Relaxed surfaces of BaV8O16 (P-1)

Miller indices refer to the conventional cell with roughly a = 6.0 Å, b = 7.3 Å, c = 7.4 Å, alpha = 86.0°, beta = 77.1°, gamma = 78.5°. A slab's termination, or an adsorbate's site, needn't be the most stable one. Unless it was free, the lattice is the bulk crystal's, which may come from another functional.

A (011) slab with H2O added as an adsorbate (Ba4H2O65V32, net moment 40 μB), relaxed in r2SCAN+U with the first 29 atoms held:
103
Lattice="9.8103 0 0 -0.0277 12.026 0 0 0 25.6705" pbc="T T F"
O 6.542 5.852 6.932
O 6.511 9.12 6.881
O 6.639 0.1 6.987
O 6.52 3.052 7.035
Ba 9.672 0.028 7.167
V 6.483 4.529 7.94
V 6.356 10.39 7.934
V 6.376 1.441 8.027
O 4.441 1.544 8
O 4.452 7.466 7.994
O 4.405 10.618 7.992
O 2.006 1.507 8.133
O 2.077 4.515 8.146
V 6.347 7.472 8.139
O 4.51 4.504 8.17
O 2.021 7.507 8.164
O 1.907 10.692 8.215
V 3.223 9.035 8.271
V 3.286 3.031 8.42
V 3.272 6.033 8.426
V 3.294 0.052 8.466
O 8.179 4.505 8.636
O 8.161 10.58 8.642
O 8.223 1.5 8.652
O 8.192 7.562 8.703
O 6.336 5.94 9.507
O 6.281 9.135 9.482
O 6.278 0.07 9.565
O 6.351 2.971 9.595
O 0.234 0 9.86
V 8.109 2.998 9.933
V 8.184 6.086 9.912
V 7.994 0.02 10.037
O 0.214 3.034 9.954
V 1.403 4.501 9.991
O 0.214 6.003 9.986
V 1.446 7.558 10.032
V 8.07 9.033 9.966
O 0.207 9.106 9.971
V 1.425 1.496 10.083
O 2.954 2.999 10.105
O 2.946 6.028 10.117
O 2.82 9.137 10.079
V 1.399 10.513 10.127
O 2.991 0.033 10.158
O 8.157 1.494 11.2
O 8.021 4.489 11.24
O 8.042 7.556 11.17
O 7.963 10.558 11.26
Ba 4.906 4.602 11.49
Ba 4.774 10.603 11.686
O 1.631 4.538 11.937
O 1.566 10.617 11.919
O 1.474 1.566 11.969
O 1.561 7.556 11.986
O 6.638 3.054 12.988
V 8.198 4.578 13.045
O 6.77 5.971 13.046
O 6.632 9.032 12.986
O 6.795 0.036 13.144
V 8.12 1.541 13.083
V 1.576 3.064 13.126
V 8.16 7.549 13.107
V 1.571 0.086 13.24
O 9.393 6 13.172
V 1.502 6.064 13.19
V 1.42 9.009 13.242
O 9.378 9.13 13.167
V 8.174 10.641 13.198
O 9.357 12.023 13.242
O 9.374 3.054 13.306
O 3.29 0.093 13.524
O 3.295 3.028 13.613
O 3.297 5.97 13.687
O 3.252 9.152 13.653
O 1.404 1.556 14.515
O 1.406 4.534 14.525
O 1.387 7.552 14.46
O 1.465 10.61 14.553
V 6.321 3.038 14.683
V 6.308 9.005 14.666
O 7.695 4.44 14.93
V 6.369 6.047 14.85
O 7.625 10.415 14.939
O 5.108 10.505 14.935
V 6.385 0.041 15.006
O 5.142 1.618 15.037
V 3.233 7.608 15.019
O 7.571 7.56 14.98
O 7.625 1.629 15.1
V 3.265 1.692 15.118
O 5.134 7.599 15.14
O 5.18 4.494 15.165
V 3.215 4.714 15.226
V 3.164 10.535 15.217
Ba 9.741 3.04 16.001
O 3.268 0.01 16.128
O 2.932 2.978 16.203
O 3.067 5.984 16.286
O 3.082 9.24 16.252
H 4.879 0.066 16.995
O 5.86 0.032 17.116
H 6.008 11.214 17.544

A (011) slab with H2O added as an adsorbate (Ba4H2O65V32, net moment 40 μB), relaxed in r2SCAN+U with the first 29 atoms held:
103
Lattice="9.8103 0 0 -0.0277 12.026 0 0 0 25.6705" pbc="T T F"
O 6.542 5.852 6.932
O 6.511 9.12 6.881
O 6.639 0.1 6.987
O 6.52 3.052 7.035
Ba 9.672 0.028 7.167
V 6.483 4.529 7.94
V 6.356 10.39 7.934
V 6.376 1.441 8.027
O 4.441 1.544 8
O 4.452 7.466 7.994
O 4.405 10.618 7.992
O 2.006 1.507 8.133
O 2.077 4.515 8.146
V 6.347 7.472 8.139
O 4.51 4.504 8.17
O 2.021 7.507 8.164
O 1.907 10.692 8.215
V 3.223 9.035 8.271
V 3.286 3.031 8.42
V 3.272 6.033 8.426
V 3.294 0.052 8.466
O 8.179 4.505 8.636
O 8.161 10.58 8.642
O 8.223 1.5 8.652
O 8.192 7.562 8.703
O 6.336 5.94 9.507
O 6.281 9.135 9.482
O 6.278 0.07 9.565
O 6.351 2.971 9.595
O 0.235 0.001 9.875
V 8.111 2.996 9.932
V 8.186 6.094 9.91
V 7.982 0.016 10.037
O 0.212 3.033 9.968
V 1.407 4.5 9.997
O 0.213 5.998 9.994
V 1.446 7.557 10.038
V 8.068 9.039 9.972
O 0.211 9.103 9.979
V 1.431 1.495 10.093
O 2.959 2.999 10.104
O 2.953 6.028 10.116
O 2.828 9.133 10.078
V 1.4 10.515 10.131
O 2.997 0.029 10.157
O 8.128 1.496 11.208
O 8.036 7.563 11.182
O 7.959 10.558 11.233
O 8.015 4.494 11.251
Ba 4.924 4.599 11.495
Ba 4.704 10.493 11.671
O 1.667 4.539 11.934
O 1.601 10.604 11.918
O 1.519 1.571 11.967
O 1.591 7.539 11.988
O 6.65 3.037 13.006
V 8.225 4.579 13.039
O 6.694 0.064 13.069
V 8.228 1.576 13.089
V 1.672 3.053 13.139
O 6.794 5.972 13.091
V 8.175 7.537 13.124
O 6.679 9.061 13.073
O 9.439 0.034 13.209
V 1.544 0.08 13.248
O 9.416 5.994 13.194
V 1.559 6.057 13.183
O 9.41 9.096 13.18
V 8.216 10.597 13.175
O 9.416 3.079 13.292
V 1.432 9.006 13.259
O 3.302 0.089 13.573
O 3.382 2.998 13.6
O 3.352 5.972 13.68
O 3.292 9.154 13.659
O 1.432 1.582 14.517
O 1.483 4.517 14.5
O 1.432 7.533 14.472
O 1.447 10.59 14.535
V 6.35 3.015 14.694
V 6.368 0.04 14.753
V 6.366 9.062 14.765
O 7.699 4.408 14.937
V 6.399 6.057 14.896
O 7.634 1.57 15.033
V 3.292 7.633 15.011
O 7.629 7.568 15.029
O 5.121 10.584 15.005
O 7.555 10.583 15.033
V 3.271 1.639 15.146
O 5.205 1.523 15.164
O 5.21 4.486 15.175
V 3.269 4.715 15.223
O 5.183 7.63 15.195
V 3.145 10.569 15.229
O 3.133 0.02 16.131
Ba 9.781 3.155 16.063
O 3.02 2.986 16.179
H 9.327 6.457 16.241
O 3.082 9.242 16.232
O 3.048 5.989 16.28
H 0.948 6.157 16.67
O 0.035 5.851 16.793

A (011) slab with H2O added as an adsorbate (Ba4H2O65V32, net moment 40 μB), relaxed in r2SCAN+U with the first 29 atoms held:
103
Lattice="9.8103 0 0 -0.0277 12.026 0 0 0 25.6705" pbc="T T F"
O 6.542 5.852 6.932
O 6.511 9.12 6.881
O 6.639 0.1 6.987
O 6.52 3.052 7.035
Ba 9.672 0.028 7.167
V 6.483 4.529 7.94
V 6.356 10.39 7.934
V 6.376 1.441 8.027
O 4.441 1.544 8
O 4.452 7.466 7.994
O 4.405 10.618 7.992
O 2.006 1.507 8.133
O 2.077 4.515 8.146
V 6.347 7.472 8.139
O 4.51 4.504 8.17
O 2.021 7.507 8.164
O 1.907 10.692 8.215
V 3.223 9.035 8.271
V 3.286 3.031 8.42
V 3.272 6.033 8.426
V 3.294 0.052 8.466
O 8.179 4.505 8.636
O 8.161 10.58 8.642
O 8.223 1.5 8.652
O 8.192 7.562 8.703
O 6.336 5.94 9.507
O 6.281 9.135 9.482
O 6.278 0.07 9.565
O 6.351 2.971 9.595
O 0.24 0 9.874
V 8.115 2.998 9.923
V 8.184 6.109 9.916
V 7.981 0.01 10.035
O 0.213 3.026 9.961
V 1.4 4.5 9.989
O 0.208 5.993 9.981
V 1.439 7.557 10.031
V 8.062 9.046 9.978
O 0.219 9.107 9.962
V 1.436 1.489 10.092
O 2.953 3.003 10.105
O 2.944 6.026 10.116
O 2.826 9.126 10.081
V 1.405 10.51 10.124
O 3.001 0.02 10.156
O 8.134 1.495 11.198
O 8.069 7.588 11.193
O 7.96 10.553 11.229
O 8.021 4.496 11.251
Ba 4.898 4.592 11.484
Ba 4.75 10.423 11.736
O 1.617 4.542 11.936
O 1.58 10.601 11.931
O 1.526 1.569 11.97
O 1.531 7.538 11.983
O 6.636 3.054 13.001
V 8.196 4.6 13.031
O 6.693 0.094 13.051
V 8.192 1.593 13.065
V 1.632 3.064 13.135
O 6.743 5.963 13.059
O 9.417 0.039 13.21
V 1.443 0.083 13.235
O 9.355 6.028 13.238
V 1.481 6.064 13.177
V 8.036 7.58 13.16
V 1.366 9.024 13.226
O 6.735 9.091 13.163
O 9.381 9.103 13.239
V 8.142 10.571 13.198
O 9.393 3.08 13.285
O 3.344 3.005 13.602
O 3.272 5.955 13.64
O 3.265 9.122 13.601
O 3.271 0.071 13.654
O 1.398 1.587 14.517
O 1.421 4.522 14.521
O 1.474 7.539 14.49
O 1.44 10.589 14.556
V 6.356 0.069 14.738
V 6.331 3.027 14.695
V 6.377 6.019 14.86
V 3.292 7.705 14.914
O 5.077 10.678 14.939
O 7.628 1.597 15.032
O 7.688 4.41 14.954
O 5.04 7.44 14.993
V 6.332 9.069 15.024
O 7.55 10.681 15.045
V 3.253 1.664 15.128
O 7.544 7.518 15.117
O 5.186 1.552 15.177
O 5.183 4.48 15.18
V 3.224 4.737 15.22
V 3.134 10.693 15.181
Ba 9.758 3.052 15.999
O 3.229 9.231 16.141
O 3.097 0.037 16.187
O 2.975 2.995 16.177
O 3.073 6.018 16.249
H 4.775 9.2 17.024
O 5.759 9.16 17.129
H 5.934 8.351 17.619

A (011) slab with H2O added as an adsorbate (Ba4H2O65V32, net moment 40 μB), relaxed in r2SCAN+U with the first 29 atoms held:
103
Lattice="9.8103 0 0 -0.0277 12.026 0 0 0 25.6705" pbc="T T F"
O 6.542 5.852 6.932
O 6.511 9.12 6.881
O 6.639 0.1 6.987
O 6.52 3.052 7.035
Ba 9.672 0.028 7.167
V 6.483 4.529 7.94
V 6.356 10.39 7.934
V 6.376 1.441 8.027
O 4.441 1.544 8
O 4.452 7.466 7.994
O 4.405 10.618 7.992
O 2.006 1.507 8.133
O 2.077 4.515 8.146
V 6.347 7.472 8.139
O 4.51 4.504 8.17
O 2.021 7.507 8.164
O 1.907 10.692 8.215
V 3.223 9.035 8.271
V 3.286 3.031 8.42
V 3.272 6.033 8.426
V 3.294 0.052 8.466
O 8.179 4.505 8.636
O 8.161 10.58 8.642
O 8.223 1.5 8.652
O 8.192 7.562 8.703
O 6.336 5.94 9.507
O 6.281 9.135 9.482
O 6.278 0.07 9.565
O 6.351 2.971 9.595
O 0.236 0 9.867
V 8.111 2.997 9.931
V 8.186 6.084 9.91
V 7.991 0.022 10.033
O 0.212 3.03 9.965
V 1.403 4.501 9.995
O 0.216 6.007 9.993
V 1.452 7.561 10.045
V 8.076 9.027 9.964
O 0.206 9.107 9.988
V 1.43 1.493 10.097
O 2.954 2.997 10.105
O 2.949 6.028 10.115
O 2.83 9.142 10.077
V 1.409 10.518 10.126
O 2.998 0.03 10.158
O 8.141 1.484 11.204
O 8.021 4.49 11.237
O 8.022 7.551 11.165
O 7.939 10.574 11.271
Ba 4.901 4.61 11.5
Ba 4.775 10.578 11.688
O 1.652 4.536 11.934
O 1.592 10.625 11.917
O 1.494 1.556 11.976
O 1.611 7.559 11.983
O 6.641 3.05 12.985
V 8.214 4.584 13.034
O 6.621 9.032 13
V 8.162 1.561 13.087
V 1.612 3.059 13.121
O 6.775 5.965 13.052
V 8.137 7.544 13.103
O 9.356 9.106 13.139
O 9.401 0.01 13.222
O 9.398 6.005 13.16
V 1.512 6.08 13.187
V 8.201 10.655 13.188
V 1.604 0.054 13.272
O 6.813 0.052 13.273
O 9.401 3.068 13.285
V 1.381 9.039 13.255
O 3.32 0.103 13.593
O 3.342 3.012 13.6
O 3.285 9.139 13.649
O 3.315 5.964 13.677
O 1.431 1.554 14.526
O 1.434 4.527 14.513
O 1.385 7.556 14.451
O 1.437 10.575 14.486
V 6.361 3.04 14.679
V 6.332 9.02 14.685
O 7.707 4.437 14.927
V 6.377 6.049 14.861
O 7.687 10.408 14.922
V 3.244 7.591 15.006
O 7.586 7.56 14.982
O 5.177 10.555 14.978
V 6.42 0.06 15.109
O 5.217 1.548 15.141
V 3.289 1.692 15.11
O 7.691 1.687 15.052
O 5.148 7.598 15.13
O 5.199 4.486 15.161
V 3.241 4.715 15.216
V 3.23 10.385 15.17
Ba 9.77 3.046 16.012
O 2.98 2.993 16.183
O 3.225 0.083 16.265
O 3.079 5.975 16.28
O 3.072 9.154 16.279
H 3.978 0.077 16.87
O 6.71 11.915 16.888
H 7.383 11.278 17.148

A (011) slab with H2O added as an adsorbate (Ba4H2O65V32, net moment 40 μB), relaxed in r2SCAN+U with the first 29 atoms held:
103
Lattice="9.8103 0 0 -0.0277 12.026 0 0 0 25.6705" pbc="T T F"
O 6.542 5.852 6.932
O 6.511 9.12 6.881
O 6.639 0.1 6.987
O 6.52 3.052 7.035
Ba 9.672 0.028 7.167
V 6.483 4.529 7.94
V 6.356 10.39 7.934
V 6.376 1.441 8.027
O 4.441 1.544 8
O 4.452 7.466 7.994
O 4.405 10.618 7.992
O 2.006 1.507 8.133
O 2.077 4.515 8.146
V 6.347 7.472 8.139
O 4.51 4.504 8.17
O 2.021 7.507 8.164
O 1.907 10.692 8.215
V 3.223 9.035 8.271
V 3.286 3.031 8.42
V 3.272 6.033 8.426
V 3.294 0.052 8.466
O 8.179 4.505 8.636
O 8.161 10.58 8.642
O 8.223 1.5 8.652
O 8.192 7.562 8.703
O 6.336 5.94 9.507
O 6.281 9.135 9.482
O 6.278 0.07 9.565
O 6.351 2.971 9.595
O 0.24 0.005 9.874
V 8.109 3.001 9.937
V 8.194 6.094 9.911
V 7.982 0.014 10.029
O 0.21 3.036 9.98
V 1.414 4.496 10.004
O 0.214 5.989 9.998
V 1.447 7.555 10.043
V 8.066 9.035 9.971
O 0.213 9.097 9.98
V 1.434 1.491 10.098
O 2.963 2.998 10.103
O 2.956 6.025 10.117
O 2.832 9.13 10.077
V 1.404 10.51 10.128
O 3 0.029 10.156
O 8.125 1.496 11.2
O 8.019 7.556 11.182
O 7.971 10.559 11.221
O 7.987 4.51 11.275
Ba 4.964 4.634 11.511
Ba 4.708 10.484 11.656
O 1.674 4.523 11.944
O 1.612 10.602 11.91
O 1.531 1.572 11.974
O 1.582 7.526 11.982
O 6.651 3.005 13.005
O 6.685 9.057 13.031
O 6.694 0.051 13.053
V 8.232 1.543 13.074
V 1.622 3.045 13.139
V 8.245 4.592 13.066
V 8.21 7.517 13.121
O 9.45 0.028 13.198
O 9.421 5.998 13.185
V 1.625 6.055 13.203
O 9.432 9.106 13.155
V 8.233 10.592 13.155
V 1.581 0.054 13.251
O 9.425 3.06 13.277
O 6.819 5.967 13.283
V 1.436 8.991 13.253
O 3.319 0.079 13.55
O 3.369 6 13.64
O 3.364 3.01 13.68
O 3.321 9.144 13.651
O 1.437 1.546 14.527
O 1.453 4.518 14.513
O 1.456 7.534 14.467
O 1.471 10.57 14.531
V 6.372 0.022 14.738
V 6.384 2.987 14.69
V 6.39 9.05 14.716
O 7.766 4.334 14.942
O 7.657 1.533 15.028
V 3.312 7.618 14.996
O 7.67 7.651 14.982
O 5.135 10.568 14.993
O 7.565 10.571 15.009
V 3.316 4.514 15.083
O 5.26 4.469 15.13
V 6.459 6.049 15.124
O 5.244 7.57 15.15
O 5.216 1.51 15.175
V 3.278 1.604 15.194
V 3.175 10.519 15.225
Ba 9.798 3.022 16.027
O 3.129 11.991 16.133
O 3.128 9.204 16.245
O 2.973 2.869 16.284
O 3.142 6.058 16.291
O 6.888 5.997 16.892
H 3.601 6.098 17.134
H 7.553 6.647 17.14

A (011) slab with H2O added as an adsorbate (Ba4H2O65V32, net moment 40 μB), relaxed in r2SCAN+U with the first 29 atoms held:
103
Lattice="9.8103 0 0 -0.0277 12.026 0 0 0 25.6705" pbc="T T F"
O 6.542 5.852 6.932
O 6.511 9.12 6.881
O 6.639 0.1 6.987
O 6.52 3.052 7.035
Ba 9.672 0.028 7.167
V 6.483 4.529 7.94
V 6.356 10.39 7.934
V 6.376 1.441 8.027
O 4.441 1.544 8
O 4.452 7.466 7.994
O 4.405 10.618 7.992
O 2.006 1.507 8.133
O 2.077 4.515 8.146
V 6.347 7.472 8.139
O 4.51 4.504 8.17
O 2.021 7.507 8.164
O 1.907 10.692 8.215
V 3.223 9.035 8.271
V 3.286 3.031 8.42
V 3.272 6.033 8.426
V 3.294 0.052 8.466
O 8.179 4.505 8.636
O 8.161 10.58 8.642
O 8.223 1.5 8.652
O 8.192 7.562 8.703
O 6.336 5.94 9.507
O 6.281 9.135 9.482
O 6.278 0.07 9.565
O 6.351 2.971 9.595
O 0.237 0.003 9.87
V 8.108 2.996 9.926
V 8.184 6.098 9.911
V 7.984 0.014 10.031
O 0.211 3.036 9.968
V 1.408 4.501 9.999
O 0.212 5.997 9.994
V 1.446 7.553 10.038
V 8.071 9.035 9.975
O 0.208 9.101 9.978
V 1.431 1.498 10.091
O 2.958 3.002 10.104
O 2.952 6.028 10.117
O 2.825 9.131 10.077
V 1.398 10.514 10.127
O 2.995 0.03 10.156
O 8.136 1.495 11.199
O 8.031 7.551 11.184
O 7.965 10.562 11.225
O 8.018 4.494 11.258
Ba 4.909 4.638 11.553
Ba 4.7 10.502 11.658
O 1.657 4.537 11.945
O 1.595 10.605 11.915
O 1.519 1.576 11.968
O 1.582 7.539 11.989
O 6.67 3.04 12.995
V 8.193 4.589 13.037
O 6.676 9.075 13.032
O 6.693 0.072 13.051
V 8.224 1.576 13.071
V 1.641 3.057 13.133
V 8.149 7.542 13.145
O 9.441 0.036 13.197
V 1.535 0.074 13.242
O 6.813 5.97 13.158
O 9.404 5.99 13.206
V 1.505 6.068 13.196
O 9.402 9.094 13.179
V 8.216 10.597 13.163
O 9.411 3.071 13.308
V 1.429 9.004 13.257
O 3.297 0.093 13.574
O 3.35 3 13.606
O 3.278 9.162 13.644
O 3.32 5.964 13.673
O 1.424 1.566 14.524
O 1.461 4.524 14.545
O 1.43 7.534 14.473
O 1.442 10.591 14.537
V 6.365 0.04 14.734
V 6.36 3.005 14.685
V 6.351 9.073 14.719
O 7.648 1.545 15.028
O 7.711 4.371 14.987
V 6.433 6.046 15.034
V 3.289 7.626 14.991
O 7.608 7.616 15.032
O 5.112 10.593 14.985
O 7.547 10.59 15.017
V 3.272 1.633 15.141
O 5.197 4.445 15.069
O 5.172 7.658 15.111
O 5.209 1.523 15.162
V 3.273 4.701 15.188
V 3.141 10.57 15.222
Ba 9.773 3.03 16.007
O 3.134 0.014 16.133
O 3.014 2.972 16.18
O 3.096 9.238 16.224
O 3.265 5.959 16.306
H 4.99 5.954 17.102
O 5.968 6.03 17.182
H 6.104 6.916 17.538

A (011) slab with NH3 added as an adsorbate (Ba4H3NO64V32, net moment 40 μB), relaxed in r2SCAN+U with the first 29 atoms held:
104
Lattice="9.8103 0 0 -0.0277 12.026 0 0 0 25.6705" pbc="T T F"
O 6.542 5.852 6.932
O 6.511 9.12 6.881
O 6.639 0.1 6.987
O 6.52 3.052 7.035
Ba 9.672 0.028 7.167
V 6.483 4.529 7.94
V 6.356 10.39 7.934
V 6.376 1.441 8.027
O 4.441 1.544 8
O 4.452 7.466 7.994
O 4.405 10.618 7.992
O 2.006 1.507 8.133
O 2.077 4.515 8.146
V 6.347 7.472 8.139
O 4.51 4.504 8.17
O 2.021 7.507 8.164
O 1.907 10.692 8.215
V 3.223 9.035 8.271
V 3.286 3.031 8.42
V 3.272 6.033 8.426
V 3.294 0.052 8.466
O 8.179 4.505 8.636
O 8.161 10.58 8.642
O 8.223 1.5 8.652
O 8.192 7.562 8.703
O 6.336 5.94 9.507
O 6.281 9.135 9.482
O 6.278 0.07 9.565
O 6.351 2.971 9.595
O 0.241 -0.001 9.877
V 8.114 2.999 9.923
V 8.185 6.109 9.915
V 7.98 0.01 10.034
O 0.213 3.028 9.968
V 1.401 4.501 9.992
O 0.209 5.994 9.987
V 1.442 7.558 10.034
V 8.062 9.046 9.977
O 0.221 9.107 9.967
V 1.436 1.49 10.094
O 2.955 3.002 10.105
O 2.946 6.027 10.116
O 2.829 9.126 10.081
V 1.407 10.511 10.126
O 3.002 0.02 10.156
O 8.13 1.497 11.197
O 8.018 4.496 11.249
O 8.069 7.589 11.189
O 7.962 10.551 11.228
Ba 4.903 4.593 11.483
Ba 4.75 10.412 11.737
O 1.63 4.543 11.938
O 1.593 10.598 11.933
O 1.535 1.567 11.971
O 1.547 7.54 11.987
O 6.693 0.09 13.048
O 6.634 3.053 13.001
V 8.198 4.601 13.031
V 8.197 1.593 13.062
V 1.644 3.062 13.135
O 6.744 5.965 13.057
O 9.424 0.04 13.2
V 1.457 0.08 13.239
O 9.362 6.025 13.228
V 1.491 6.066 13.18
V 8.044 7.58 13.155
V 1.369 9.025 13.232
O 6.744 9.094 13.163
O 9.388 9.103 13.228
V 8.147 10.576 13.192
O 9.396 3.08 13.282
O 3.35 3.004 13.607
O 3.277 9.128 13.627
O 3.277 0.071 13.66
O 3.281 5.961 13.654
O 1.4 1.583 14.518
O 1.426 4.521 14.52
O 1.475 7.537 14.493
O 1.438 10.592 14.552
V 6.358 0.071 14.735
V 6.33 3.028 14.695
V 6.378 6.027 14.861
V 3.291 7.7 14.936
O 7.63 1.598 15.031
O 7.688 4.412 14.951
O 5.044 7.458 15.036
V 6.342 9.077 15.032
O 5.087 10.674 14.987
V 3.253 1.649 15.136
O 7.56 7.512 15.099
O 7.562 10.695 15.055
O 5.19 1.551 15.19
O 5.185 4.48 15.186
V 3.227 4.73 15.226
V 3.133 10.667 15.198
Ba 9.761 3.057 15.985
O 3.094 0.029 16.196
O 2.975 2.988 16.182
O 3.173 9.227 16.151
O 3.065 6.007 16.259
N 5.98 9.104 17.199
H 4.96 9.159 17.239
H 6.28 8.276 17.698
H 6.37 9.913 17.668

A (011) slab with NH3 added as an adsorbate (Ba4H3NO64V32, net moment 40 μB), relaxed in r2SCAN+U with the first 29 atoms held:
104
Lattice="9.8103 0 0 -0.0277 12.026 0 0 0 25.6705" pbc="T T F"
O 6.542 5.852 6.932
O 6.511 9.12 6.881
O 6.639 0.1 6.987
O 6.52 3.052 7.035
Ba 9.672 0.028 7.167
V 6.483 4.529 7.94
V 6.356 10.39 7.934
V 6.376 1.441 8.027
O 4.441 1.544 8
O 4.452 7.466 7.994
O 4.405 10.618 7.992
O 2.006 1.507 8.133
O 2.077 4.515 8.146
V 6.347 7.472 8.139
O 4.51 4.504 8.17
O 2.021 7.507 8.164
O 1.907 10.692 8.215
V 3.223 9.035 8.271
V 3.286 3.031 8.42
V 3.272 6.033 8.426
V 3.294 0.052 8.466
O 8.179 4.505 8.636
O 8.161 10.58 8.642
O 8.223 1.5 8.652
O 8.192 7.562 8.703
O 6.336 5.94 9.507
O 6.281 9.135 9.482
O 6.278 0.07 9.565
O 6.351 2.971 9.595
O 0.24 0.001 9.876
V 8.114 2.999 9.922
V 8.185 6.108 9.914
V 7.979 0.009 10.034
O 0.213 3.028 9.968
V 1.402 4.501 9.993
O 0.209 5.994 9.989
V 1.442 7.558 10.035
V 8.062 9.046 9.976
O 0.222 9.107 9.969
V 1.435 1.49 10.093
O 2.955 3.001 10.105
O 2.946 6.027 10.116
O 2.828 9.126 10.081
V 1.408 10.512 10.127
O 3.002 0.021 10.156
O 8.129 1.496 11.197
O 8.018 4.496 11.249
O 8.07 7.589 11.189
O 7.965 10.551 11.228
Ba 4.9 4.595 11.484
Ba 4.745 10.411 11.74
O 1.634 4.541 11.939
O 1.594 10.6 11.934
O 1.533 1.568 11.972
O 1.55 7.539 11.988
O 6.688 0.09 13.048
O 6.634 3.054 13.001
V 8.197 4.601 13.029
V 8.196 1.593 13.063
V 1.643 3.063 13.136
O 6.742 5.967 13.054
O 9.423 0.041 13.201
V 1.459 0.08 13.239
O 9.363 6.024 13.226
V 1.49 6.067 13.181
V 8.047 7.578 13.154
V 1.369 9.024 13.236
O 6.746 9.094 13.161
O 9.388 9.104 13.231
V 8.148 10.576 13.193
O 9.395 3.082 13.282
O 3.35 3.002 13.613
O 3.279 9.129 13.633
O 3.276 0.073 13.662
O 3.28 5.96 13.656
O 1.398 1.583 14.519
O 1.424 4.52 14.52
O 1.472 7.536 14.495
O 1.435 10.594 14.553
V 6.355 0.072 14.734
V 6.328 3.03 14.695
V 6.377 6.029 14.859
V 3.288 7.699 14.944
O 7.628 1.599 15.03
O 7.687 4.415 14.95
O 5.044 7.464 15.047
V 6.338 9.078 15.023
O 5.087 10.67 14.993
V 3.252 1.649 15.139
O 7.563 7.511 15.095
O 7.562 10.695 15.053
O 5.188 1.552 15.189
O 5.186 4.482 15.188
V 3.227 4.729 15.227
V 3.128 10.662 15.204
Ba 9.759 3.06 15.984
O 3.091 0.026 16.196
O 2.973 2.982 16.186
O 3.163 9.226 16.159
O 3.064 6.003 16.263
N 6.12 9.105 17.215
H 5.12 9.207 17.383
H 6.606 9.886 17.642
H 6.436 8.259 17.674

A (011) slab with NH3 added as an adsorbate (Ba4H3NO64V32, net moment 40 μB), relaxed in r2SCAN+U with the first 29 atoms held:
104
Lattice="9.8103 0 0 -0.0277 12.026 0 0 0 25.6705" pbc="T T F"
O 6.542 5.852 6.932
O 6.511 9.12 6.881
O 6.639 0.1 6.987
O 6.52 3.052 7.035
Ba 9.672 0.028 7.167
V 6.483 4.529 7.94
V 6.356 10.39 7.934
V 6.376 1.441 8.027
O 4.441 1.544 8
O 4.452 7.466 7.994
O 4.405 10.618 7.992
O 2.006 1.507 8.133
O 2.077 4.515 8.146
V 6.347 7.472 8.139
O 4.51 4.504 8.17
O 2.021 7.507 8.164
O 1.907 10.692 8.215
V 3.223 9.035 8.271
V 3.286 3.031 8.42
V 3.272 6.033 8.426
V 3.294 0.052 8.466
O 8.179 4.505 8.636
O 8.161 10.58 8.642
O 8.223 1.5 8.652
O 8.192 7.562 8.703
O 6.336 5.94 9.507
O 6.281 9.135 9.482
O 6.278 0.07 9.565
O 6.351 2.971 9.595
O 0.237 0.003 9.876
V 8.112 2.996 9.931
V 8.187 6.093 9.91
V 7.983 0.016 10.036
O 0.213 3.034 9.971
V 1.408 4.5 9.999
O 0.214 5.998 9.996
V 1.447 7.556 10.039
V 8.07 9.038 9.97
O 0.212 9.101 9.981
V 1.432 1.495 10.096
O 2.96 2.999 10.104
O 2.953 6.028 10.116
O 2.829 9.132 10.078
V 1.401 10.515 10.134
O 2.999 0.03 10.157
O 8.129 1.496 11.206
O 8.036 7.562 11.18
O 7.963 10.559 11.231
O 8.018 4.492 11.252
Ba 4.927 4.597 11.491
Ba 4.704 10.495 11.663
O 1.665 4.538 11.939
O 1.602 10.606 11.919
O 1.527 1.574 11.971
O 1.59 7.538 11.991
O 6.653 3.033 13.003
V 8.229 4.579 13.041
O 6.696 0.062 13.064
V 8.229 1.573 13.085
V 1.667 3.056 13.143
O 6.792 5.968 13.084
V 8.177 7.539 13.122
O 6.675 9.065 13.059
O 9.443 0.034 13.206
O 9.415 5.997 13.194
V 1.561 6.057 13.191
O 9.413 9.095 13.18
V 8.22 10.595 13.169
V 1.546 0.079 13.25
O 9.42 3.074 13.29
V 1.44 9.004 13.261
O 3.307 0.081 13.575
O 3.379 3.006 13.608
O 3.352 5.97 13.682
O 3.292 9.157 13.657
O 1.44 1.576 14.519
O 1.476 4.523 14.522
O 1.437 7.534 14.474
O 1.448 10.592 14.539
V 6.369 0.039 14.748
V 6.352 3.014 14.692
V 6.361 9.064 14.75
O 7.704 4.406 14.932
V 6.4 6.057 14.886
O 7.637 1.565 15.031
V 3.292 7.629 15.014
O 7.618 7.578 15.012
O 5.12 10.586 15.007
O 7.554 10.581 15.027
V 3.277 1.643 15.148
O 5.208 1.523 15.164
O 5.217 4.482 15.173
V 3.271 4.713 15.227
O 5.183 7.631 15.182
V 3.147 10.573 15.232
O 3.135 0.02 16.135
Ba 9.779 3.109 16.064
O 3.025 2.981 16.19
O 3.084 9.245 16.234
O 3.106 5.988 16.285
H 9.414 6.38 16.304
N 0.055 5.843 17.044
H 1.039 6.096 16.975
H 9.532 6.25 17.911
